Relaxed point defects in Cd3ZnSe4 (P-43m)

Each is one defect in a periodic cell, named by the atoms that it adds and removes. Nearby atoms may have rearranged, and its site needn't be the most stable one. Unless it was free, the lattice is the bulk crystal's, which may come from another functional.

One Se vacancy (Cd24Se31Zn8), relaxed in r2SCAN+rVV10:
63
Lattice="11.9678 0 0 0 11.9678 0 11.9678 11.9678 11.9678" pbc="T T T"
Zn 5.901 0.008 0.008
Zn 0.008 5.901 0.008
Zn 5.955 5.955 0.03
Cd 8.986 3.004 0.085
Cd 3.004 8.986 0.085
Cd 2.702 2.702 0.546
Se 7.369 1.428 1.428
Se 4.52 4.52 1.431
Se 1.428 7.369 1.428
Se 10.502 10.502 1.438
Se 10.707 4.406 1.501
Se 7.377 7.377 1.484
Se 4.406 10.707 1.501
Cd 12.514 2.702 2.702
Cd 2.702 12.514 2.702
Cd 5.99 3.035 3.035
Cd 9.074 5.926 2.97
Cd 3.035 5.99 3.035
Cd 12.053 8.986 3.004
Cd 5.926 9.074 2.97
Cd 8.986 12.053 3.004
Se 13.469 10.707 4.406
Se 10.707 13.469 4.406
Se 13.399 4.52 4.52
Se 4.52 13.399 4.52
Se 7.456 4.585 4.585
Se 10.586 7.421 4.552
Se 4.585 7.456 4.585
Se 7.421 10.586 4.552
Cd 14.938 9.074 5.926
Zn 11.976 11.976 5.901
Cd 9.074 14.938 5.926
Zn 6.004 6.004 6.004
Zn 11.998 5.955 5.955
Cd 8.98 8.98 5.959
Zn 5.955 11.998 5.955
Cd 15.003 15.003 5.99
Se 7.427 7.427 7.427
Se 13.452 7.377 7.377
Se 10.564 10.564 7.375
Se 16.519 10.586 7.421
Se 13.396 13.396 7.369
Se 7.377 13.452 7.377
Se 10.586 16.519 7.421
Se 16.553 16.553 7.456
Cd 11.964 8.909 8.909
Cd 8.909 11.964 8.909
Cd 17.927 8.98 8.98
Cd 14.972 12.053 8.986
Cd 12.053 14.972 8.986
Cd 8.98 17.927 8.98
Cd 17.894 14.938 9.074
Cd 14.938 17.894 9.074
Se 13.406 10.502 10.502
Se 10.502 13.406 10.502
Se 19.343 10.564 10.564
Se 19.388 16.519 10.586
Se 10.564 19.343 10.564
Se 16.519 19.388 10.586
Se 16.373 13.469 10.707
Se 13.469 16.373 10.707
Zn 11.588 11.588 11.588
Cd 20.876 20.876 11.964
